Relaxed point defects in Li2SbF5 (Cm)

Each is one defect in a periodic cell, named by the atoms that it adds and removes. Nearby atoms may have rearranged, and its site needn't be the most stable one. Unless it was free, the lattice is the bulk crystal's, which may come from another functional.

Mg in place of one Li atom (F40Li15MgSb8, charge +1), loosely relaxed in r2SCAN:
64
Lattice="-6.8308 -6.8444 -0.4121 6.8308 -6.8444 0.4121 -4.3929 0 9.1553" pbc="T T T"
F -2.812 -6.678 -0.148
F 0.596 -3.251 0.053
F 0.895 -10.078 0.192
F 4.237 -6.681 0.409
F -3.889 -8.833 0.83
F -0.471 -1.058 1.031
F -0.451 -7.992 1.082
Sb -4.295 -6.75 1.116
F -3.91 -4.69 1.118
Sb -0.731 -10.089 1.241
F -0.59 -5.285 1.214
Sb -0.915 -3.226 1.291
F 3.031 -8.795 1.392
F 2.943 -4.652 1.366
F -0.314 -12.176 1.539
Sb 2.582 -6.726 1.519
Li -7.714 -6.821 2.145
Li -4.302 -10.13 2.187
Li -4.329 -3.249 2.255
Li -0.911 -6.712 2.403
F -2.77 -6.846 2.534
F 0.659 -3.256 2.706
F 0.597 -9.99 2.787
F 4.11 -6.734 3.015
F -7.315 -7.155 3.846
F -4.011 -10.2 3.977
F -3.892 -3.445 4.006
F -0.539 -7.013 4.139
Li -2.939 -6.983 4.428
F -1.508 -10.35 4.638
Li 0.412 -10.337 4.645
F -4.858 -6.993 4.558
Li 0.585 -3.395 4.631
F -1.392 -3.471 4.735
F 1.944 -7.014 4.884
Li 3.866 -6.974 4.853
F -6.098 -4.883 5.489
F -2.66 -12.44 5.696
F -6.002 -9.046 5.732
Sb -6.447 -6.976 5.714
F -2.572 -5.605 5.697
Sb -3.051 -10.357 5.846
F -2.629 -8.286 5.793
F 0.773 -4.901 5.834
F -2.653 -1.441 5.813
Sb -2.983 -3.524 5.866
F 0.725 -9.029 5.955
Sb 0.335 -6.954 5.984
Li -9.877 -6.891 6.578
Li -6.427 -10.559 6.846
Li -6.499 -3.549 6.778
Li -3.055 -6.901 7.021
F -4.903 -6.824 7.202
F -1.521 -10.379 7.316
F -1.439 -3.524 7.431
F 1.894 -6.931 7.57
F -5.599 -11.241 8.447
F -9.832 -6.402 8.387
F -6.301 -3.458 8.614
F -2.583 -6.671 8.775
Li -5.251 -6.592 8.987
Li -1.517 -10.238 9.201
Li -1.948 -3.405 9.189
Mg 1.786 -6.292 9.381

Mg in place of one Li atom (F40Li15MgSb8, charge -1), loosely relaxed in r2SCAN:
64
Lattice="-6.8308 -6.8444 -0.4121 6.8308 -6.8444 0.4121 -4.3929 0 9.1553" pbc="T T T"
F -3.014 -6.733 -0.148
F 0.52 -10.223 0.148
F 0.85 -3.251 0.197
F -3.988 -4.649 1.067
F -0.562 -1.21 1.078
F -3.972 -8.761 1.168
Sb -4.371 -6.698 1.22
F -0.334 -5.423 1.156
Sb -0.825 -3.42 1.188
Sb -1.019 -10.032 1.334
F 2.985 -8.97 1.289
F -0.423 -8.064 1.302
Sb 2.968 -6.782 1.272
F 3.214 -4.499 1.341
F -0.665 -12.253 1.371
Li -7.747 -6.868 2.131
Li -4.388 -10.285 2.201
Li -4.373 -3.214 2.27
F -2.839 -6.661 2.527
Li 0.186 -6.735 2.513
F 0.585 -10.123 2.793
F 0.607 -3.399 2.8
F 4.143 -7.029 3.164
F -7.138 -7.084 3.8
F -3.903 -10.34 3.957
F -4.077 -3.417 4.076
F -0.571 -6.98 4.22
Li -2.647 -6.947 4.333
Li 0.462 -10.392 4.626
Li 0.332 -3.418 4.628
F -4.753 -6.994 4.684
F -1.564 -3.47 4.663
F -1.494 -10.575 4.77
Li 3.74 -7.025 4.899
F 1.891 -7.1 5.03
F -6.019 -9.088 5.626
F -6.087 -4.907 5.55
F 0.655 -4.93 5.622
F -2.572 -8.351 5.694
Sb -6.408 -7.006 5.728
F -2.581 -5.604 5.72
F -2.844 -12.516 5.79
Sb -3.109 -10.405 5.849
F -2.636 -1.471 5.832
F 0.439 -9.037 5.914
Sb -3.053 -3.54 5.919
Sb 0.291 -6.936 6.123
Li -10.021 -7.015 6.644
Li -6.631 -3.56 6.773
Li -6.364 -10.548 6.949
Li -3.121 -6.99 6.865
F -4.933 -6.916 7.232
F -1.466 -3.529 7.338
F -1.627 -10.444 7.437
F 1.827 -7.588 7.65
F 1.197 -5.166 8.158
F -10.006 -6.537 8.403
F -5.91 -3.63 8.432
F -2.727 -6.975 8.615
F -6.312 -9.584 8.661
Li -4.63 -6.84 9.048
Li -2 -10.273 9.246
Li -1.492 -3.164 9.226
Mg 1.628 -6.564 9.34

Mg in place of one Li atom (F40Li15MgSb8, atomic moments summing to 0.5 μB), loosely relaxed in r2SCAN:
64
Lattice="-6.8308 -6.8444 -0.4121 6.8308 -6.8444 0.4121 -4.3929 0 9.1553" pbc="T T T"
F -2.817 -6.706 -0.099
F 0.597 -3.239 0.061
F 0.972 -10.067 0.256
F 4.25 -6.716 0.45
F -3.949 -8.799 0.905
Sb -0.851 -9.92 1.04
F -3.84 -4.672 1.118
F -0.439 -1.053 1.085
F -0.374 -7.864 1.172
Sb -4.307 -6.701 1.157
F -0.598 -5.255 1.234
F 2.944 -4.642 1.343
Sb -0.916 -3.185 1.294
F -0.396 -12.133 1.371
F 3.082 -8.783 1.416
Sb 2.593 -6.74 1.515
Li -7.733 -6.634 2.105
Li -4.254 -10.152 2.223
Li -0.881 -6.668 2.483
F -2.755 -6.836 2.566
Li 2.416 -10.083 2.655
F 0.676 -3.261 2.697
F 0.648 -9.873 2.835
F 4.094 -6.705 3.052
F -7.236 -7.014 3.794
F -3.699 -3.45 3.928
F -4.12 -10.217 4.043
F -0.62 -6.98 4.255
Li 0.197 -10.281 4.53
Li -2.846 -7.001 4.465
F -4.797 -6.97 4.606
Li 0.66 -3.381 4.618
F -1.649 -10.392 4.701
F -1.301 -3.486 4.773
F 1.916 -7.06 4.911
Li 3.807 -6.93 4.86
F -6.117 -4.849 5.409
F -6.009 -9.007 5.713
Sb -6.425 -6.928 5.682
F -2.566 -5.587 5.729
F 0.771 -4.92 5.744
F -2.551 -1.419 5.732
F -2.781 -12.451 5.773
Sb -2.938 -3.504 5.819
Sb -3.144 -10.355 5.942
F 0.599 -9.036 5.897
F -2.659 -8.282 5.881
Sb 0.353 -6.953 6.072
Li -9.852 -6.986 6.593
Li -6.515 -3.547 6.742
Li -6.412 -10.578 6.821
Li -3.1 -6.863 7.038
F -4.931 -6.691 7.232
F -1.543 -10.443 7.336
F -1.441 -3.494 7.436
F 1.961 -7.292 7.6
F -5.457 -11.608 7.988
F -9.776 -6.517 8.394
F -6.29 -3.409 8.588
F -2.54 -6.715 8.759
Li -5.294 -6.584 9.035
Li -1.533 -10.216 9.223
Li -1.936 -3.351 9.204
Mg 1.82 -6.364 9.324

Mg in place of one Li atom (F40Li15MgSb8, charge +1), loosely relaxed in HSE06:
64
Lattice="-6.8308 -6.8444 -0.4121 6.8308 -6.8444 0.4121 -4.3929 0 9.1553" pbc="T T T"
F -2.824 -6.681 -0.158
F 0.604 -3.258 0.052
F 0.896 -10.076 0.198
F 4.243 -6.683 0.432
F -3.893 -8.824 0.847
F -0.464 -1.066 1.041
F -0.465 -8.001 1.082
Sb -4.28 -6.743 1.114
F -3.904 -4.691 1.119
Sb -0.716 -10.095 1.237
F -0.589 -5.29 1.214
Sb -0.898 -3.237 1.274
F 3.03 -8.795 1.399
F 2.934 -4.657 1.375
F -0.321 -12.17 1.546
Sb 2.59 -6.735 1.51
Li -7.726 -6.828 2.147
Li -4.308 -10.133 2.189
Li -4.325 -3.249 2.259
Li -0.916 -6.718 2.402
F -2.78 -6.841 2.535
F 0.655 -3.273 2.707
F 0.59 -9.984 2.788
F 4.1 -6.748 3.03
F -7.288 -7.147 3.838
F -4 -10.194 3.97
F -3.869 -3.437 4.001
F -0.541 -7.014 4.135
Li -2.936 -6.968 4.435
F -1.516 -10.336 4.636
Li 0.396 -10.341 4.647
F -4.849 -6.995 4.57
Li 0.592 -3.402 4.63
F -1.388 -3.453 4.738
F 1.93 -7.021 4.881
Li 3.851 -6.963 4.858
F -6.117 -4.895 5.479
F -2.664 -12.426 5.696
F -6.001 -9.052 5.731
Sb -6.43 -6.984 5.7
F -2.581 -5.588 5.699
Sb -3.049 -10.337 5.836
F -2.635 -8.275 5.802
F 0.755 -4.913 5.826
F -2.652 -1.428 5.817
Sb -2.967 -3.516 5.853
F 0.72 -9.037 5.954
Sb 0.329 -6.965 5.976
Li -9.887 -6.878 6.573
Li -6.435 -10.575 6.845
Li -6.506 -3.558 6.773
Li -3.065 -6.886 7.025
F -4.913 -6.817 7.212
F -1.527 -10.357 7.312
F -1.442 -3.529 7.44
F 1.886 -6.928 7.563
F -9.833 -6.415 8.381
F -5.589 -11.236 8.452
F -6.281 -3.467 8.602
F -2.553 -6.696 8.771
Li -5.263 -6.603 8.988
Li -1.507 -10.229 9.2
Li -1.934 -3.399 9.194
Mg 1.794 -6.294 9.38

Mg in place of one Li atom (F40Li15MgSb8, atomic moments summing to 0.5 μB), loosely relaxed in HSE06:
64
Lattice="-6.8308 -6.8444 -0.4121 6.8308 -6.8444 0.4121 -4.3929 0 9.1553" pbc="T T T"
F -2.829 -6.698 -0.121
F 0.606 -3.249 0.042
F 0.938 -10.034 0.282
F 4.252 -6.703 0.451
F -3.947 -8.79 0.906
Sb -0.86 -9.925 1.1
F -3.853 -4.677 1.114
F -0.441 -1.063 1.072
F -0.413 -7.869 1.162
Sb -4.303 -6.701 1.151
F -0.604 -5.255 1.237
Sb -0.901 -3.196 1.273
F -0.437 -12.124 1.367
F 3.079 -8.77 1.43
F 2.938 -4.643 1.365
Sb 2.602 -6.742 1.509
Li -7.741 -6.648 2.1
Li -4.269 -10.14 2.218
Li -4.388 -3.238 2.271
Li -0.898 -6.676 2.478
F -2.779 -6.826 2.564
F 0.667 -3.261 2.69
F 0.69 -9.909 2.888
F 4.087 -6.714 3.068
F -7.189 -6.989 3.784
F -4.094 -10.185 4.024
F -3.673 -3.452 3.951
F -0.621 -6.997 4.243
Li -2.839 -6.979 4.473
Li 0.216 -10.3 4.554
F -4.782 -6.974 4.618
Li 0.676 -3.383 4.608
F -1.636 -10.397 4.695
F -1.288 -3.476 4.785
F 1.916 -7.088 4.89
Li 3.8 -6.921 4.866
F -6.118 -4.86 5.44
F -6.007 -9.012 5.707
Sb -6.414 -6.932 5.679
F -2.575 -5.568 5.744
F 0.767 -4.942 5.694
F -2.539 -1.405 5.737
F -2.801 -12.433 5.774
Sb -2.917 -3.493 5.827
Sb -3.132 -10.335 5.926
F 0.58 -9.036 5.905
F -2.651 -8.273 5.879
Sb 0.354 -6.964 6.04
Li -9.872 -6.975 6.585
Li -6.416 -10.613 6.795
Li -6.538 -3.541 6.752
Li -3.103 -6.859 7.051
F -4.935 -6.71 7.247
F -1.569 -10.412 7.343
F -1.431 -3.506 7.452
F 1.948 -7.314 7.592
F -5.443 -11.632 7.918
F -9.776 -6.501 8.38
F -6.28 -3.423 8.585
F -2.525 -6.727 8.769
Li -5.305 -6.582 9.032
Li -1.558 -10.2 9.234
Li -1.914 -3.358 9.21
Mg 1.824 -6.357 9.305

Mg in place of one Li atom (F40Li15MgSb8, charge -1), loosely relaxed in HSE06:
64
Lattice="-6.8308 -6.8444 -0.4121 6.8308 -6.8444 0.4121 -4.3929 0 9.1553" pbc="T T T"
F -3.035 -6.733 -0.156
F 0.523 -10.219 0.161
F 0.846 -3.26 0.21
F -3.991 -4.656 1.078
F -0.582 -1.217 1.07
F -3.995 -8.752 1.166
Sb -4.377 -6.7 1.207
F -0.329 -5.429 1.159
Sb -0.819 -3.435 1.191
Sb -1.003 -10.024 1.345
F 2.991 -8.972 1.295
F -0.415 -8.067 1.295
Sb 2.983 -6.791 1.262
F -0.671 -12.249 1.375
F 3.183 -4.508 1.367
Li -7.762 -6.868 2.127
Li -4.395 -10.275 2.214
Li -4.365 -3.217 2.275
F -2.873 -6.665 2.519
Li 0.22 -6.746 2.498
F 0.593 -10.111 2.807
F 0.601 -3.412 2.816
F 4.135 -7.038 3.172
F -7.114 -7.051 3.786
F -3.865 -10.315 3.957
F -4.054 -3.427 4.078
F -0.559 -6.992 4.191
Li -2.642 -6.938 4.319
Li 0.475 -10.393 4.632
Li 0.333 -3.429 4.638
F -4.758 -6.99 4.683
F -1.556 -3.466 4.669
F -1.48 -10.574 4.782
Li 3.744 -7.024 4.901
F 1.895 -7.111 5.022
F -6.023 -9.084 5.623
F -6.091 -4.908 5.559
F 0.669 -4.948 5.606
F -2.578 -8.345 5.676
Sb -6.406 -7.003 5.718
F -2.582 -5.597 5.709
F -2.842 -12.505 5.791
Sb -3.092 -10.396 5.842
F -2.641 -1.471 5.84
F 0.445 -9.037 5.911
Sb -3.037 -3.539 5.915
Sb 0.29 -6.945 6.091
Li -6.626 -3.556 6.785
Li -3.127 -6.984 6.859
Li -6.369 -10.544 6.967
Li -3.214 -0.165 7.049
F -4.943 -6.916 7.23
F -1.472 -3.525 7.341
F -1.623 -10.418 7.446
F 1.799 -7.578 7.639
F 1.155 -5.168 8.162
F -10.028 -6.542 8.385
F -5.899 -3.641 8.445
F -2.722 -6.964 8.602
F -6.312 -9.601 8.692
Li -4.606 -6.838 9.038
Li -1.492 -3.188 9.244
Li -1.989 -10.273 9.254
Mg 1.609 -6.561 9.339
